Relaxed surfaces of WMo7 (P4/mmm)

Miller indices refer to the conventional cell with roughly a = 4.5 Å, c = 6.3 Å. A slab's termination, or an adsorbate's site, needn't be the most stable one. Unless it was free, the lattice is the bulk crystal's, which may come from another functional.

A (100) slab (14 Mo and 2 W atoms), relaxed in r2SCAN with the first 8 atoms held:
16
Lattice="4.4593 0 0 0 6.302 0 0 0 21.4289" pbc="T T F"
W 0 0 6.223
Mo 2.23 1.564 6.199
Mo 0 3.151 6.193
Mo 2.23 4.738 6.199
Mo 2.23 0 8.35
Mo 0 1.578 8.35
Mo 2.23 3.151 8.35
Mo 0 4.724 8.35
W 0 0 10.597
Mo 2.23 1.578 10.597
Mo 0 3.151 10.596
Mo 2.23 4.724 10.597
Mo 2.23 0 12.731
Mo 0 1.577 12.737
Mo 2.23 3.151 12.731
Mo 0 4.725 12.737

A (100) slab with H added as an adsorbate (1 H, 28 Mo and 4 W atoms), relaxed in r2SCAN with the first 16 atoms held:
33
Lattice="4.4593 6.302 0 -4.4593 6.302 0 0 0 21.4289" pbc="T T F"
W 0 0 6.223
Mo 0 3.151 6.193
Mo -2.23 4.738 6.199
Mo 2.23 4.738 6.199
W 0 6.302 6.223
Mo -2.23 7.866 6.199
Mo 2.23 7.866 6.199
Mo 0 9.453 6.193
Mo 0 1.578 8.35
Mo -2.23 3.151 8.35
Mo 2.23 3.151 8.35
Mo 0 4.724 8.35
Mo -2.23 6.302 8.35
Mo 2.23 6.302 8.35
Mo 0 7.88 8.35
Mo 0 11.026 8.35
Mo 0.004 3.156 10.588
Mo -2.227 4.721 10.594
Mo 2.228 4.726 10.597
W -4.456 6.302 10.6
W -0.003 6.302 10.59
Mo -2.227 7.883 10.594
Mo 2.228 7.878 10.597
Mo 0.004 9.448 10.588
Mo 2.217 3.145 12.729
Mo 0.015 4.714 12.732
Mo -2.189 6.302 12.724
Mo 2.21 6.302 12.746
Mo 0.015 7.89 12.732
Mo 2.217 9.459 12.729
Mo 0.017 1.574 12.756
Mo 0.017 11.03 12.756
H 3.801 6.302 13.839

A (100) slab with H added as an adsorbate (1 H, 28 Mo and 4 W atoms), relaxed in r2SCAN with the first 16 atoms held:
33
Lattice="4.4593 6.302 0 -4.4593 6.302 0 0 0 21.4289" pbc="T T F"
Mo 0 1.577 6.206
Mo -2.23 3.151 6.211
Mo 2.23 3.151 6.211
Mo 0 4.725 6.206
Mo -2.23 6.302 6.214
Mo 2.23 6.302 6.214
Mo 0 7.879 6.206
Mo 0 11.027 6.206
W 0 0 8.35
Mo 0 3.151 8.35
Mo -2.23 4.724 8.35
Mo 2.23 4.724 8.35
W 0 6.302 8.35
Mo -2.23 7.88 8.35
Mo 2.23 7.88 8.35
Mo 0 9.453 8.35
Mo 0.003 1.576 10.594
Mo 0.004 4.727 10.588
Mo -2.227 6.299 10.594
Mo 2.227 6.304 10.595
Mo -0.005 7.876 10.587
Mo -2.225 9.454 10.6
Mo 2.228 9.451 10.603
Mo 0.004 11.024 10.582
Mo -2.244 4.741 12.742
Mo 2.224 4.728 12.74
W -4.448 6.312 12.739
W 0.012 6.298 12.717
Mo -2.191 7.87 12.74
Mo 0.015 9.469 12.745
Mo 0.016 3.168 12.765
Mo 2.209 7.864 12.754
H -0.63 1.535 13.838

A (100) slab with H added as an adsorbate (1 H, 28 Mo and 4 W atoms), relaxed in r2SCAN with the first 16 atoms held:
33
Lattice="4.4593 6.302 0 -4.4593 6.302 0 0 0 21.4289" pbc="T T F"
Mo 0 1.577 6.206
Mo -2.23 3.151 6.211
Mo 2.23 3.151 6.211
Mo 0 4.725 6.206
Mo -2.23 6.302 6.214
Mo 2.23 6.302 6.214
Mo 0 7.879 6.206
Mo 0 11.027 6.206
W 0 0 8.35
Mo 0 3.151 8.35
Mo -2.23 4.724 8.35
Mo 2.23 4.724 8.35
W 0 6.302 8.35
Mo -2.23 7.88 8.35
Mo 2.23 7.88 8.35
Mo 0 9.453 8.35
Mo 0 1.602 10.567
Mo -2.23 3.151 10.599
Mo 2.23 3.151 10.599
Mo 0 4.735 10.592
Mo -2.245 6.302 10.609
Mo 2.245 6.302 10.609
Mo 0 7.869 10.592
Mo 0 11.002 10.567
Mo 0 3.157 12.72
Mo -2.231 4.739 12.744
Mo 2.231 4.739 12.744
W 0 6.302 12.722
Mo -2.231 7.865 12.744
Mo 2.231 7.865 12.744
Mo 0 9.447 12.72
W 0 0 12.803
H 0 0 14.554

A (100) slab (28 Mo and 4 W atoms), relaxed in HSE06+D4 with the first 16 atoms held:
32
Lattice="4.4593 6.302 0 -4.4593 6.302 0 0 0 21.4289" pbc="T T F"
W 0 0 6.223
Mo 0 3.151 6.193
Mo -2.23 4.738 6.199
Mo 2.23 4.738 6.199
W 0 6.302 6.223
Mo -2.23 7.866 6.199
Mo 2.23 7.866 6.199
Mo 0 9.453 6.193
Mo 0 1.578 8.35
Mo -2.23 3.151 8.35
Mo 2.23 3.151 8.35
Mo 0 4.724 8.35
Mo -2.23 6.302 8.35
Mo 2.23 6.302 8.35
Mo 0 7.88 8.35
Mo 0 11.026 8.35
W 0 0 10.562
Mo 0 3.151 10.562
Mo -2.23 4.721 10.567
Mo 2.23 4.721 10.567
W 0 6.302 10.562
Mo -2.23 7.883 10.567
Mo 2.23 7.883 10.567
Mo 0 9.453 10.562
Mo -2.23 3.151 12.633
Mo 2.23 3.151 12.633
Mo -2.23 6.302 12.623
Mo 2.23 6.302 12.623
Mo 0 1.58 12.687
Mo 0 4.722 12.687
Mo 0 7.882 12.687
Mo 0 11.024 12.687

A (100) slab with H added as an adsorbate (1 H, 28 Mo and 4 W atoms), relaxed in HSE06+D4 with the first 16 atoms held:
33
Lattice="4.4593 6.302 0 -4.4593 6.302 0 0 0 21.4289" pbc="T T F"
W 0 0 6.223
Mo 0 3.151 6.193
Mo -2.23 4.738 6.199
Mo 2.23 4.738 6.199
W 0 6.302 6.223
Mo -2.23 7.866 6.199
Mo 2.23 7.866 6.199
Mo 0 9.453 6.193
Mo 0 1.578 8.35
Mo -2.23 3.151 8.35
Mo 2.23 3.151 8.35
Mo 0 4.724 8.35
Mo -2.23 6.302 8.35
Mo 2.23 6.302 8.35
Mo 0 7.88 8.35
Mo 0 11.026 8.35
Mo 0.005 3.161 10.553
Mo -2.23 4.722 10.564
Mo 2.229 4.722 10.568
W -4.456 6.302 10.566
W 0 6.302 10.558
Mo -2.23 7.882 10.564
Mo 2.229 7.882 10.568
Mo 0.005 9.443 10.553
Mo -2.234 3.161 12.641
Mo -2.205 6.302 12.632
Mo 2.224 6.302 12.649
Mo -2.234 9.443 12.641
Mo 0.006 1.578 12.702
Mo 0.008 4.711 12.672
Mo 0.008 7.893 12.672
Mo 0.006 11.026 12.702
H 3.805 6.302 13.763
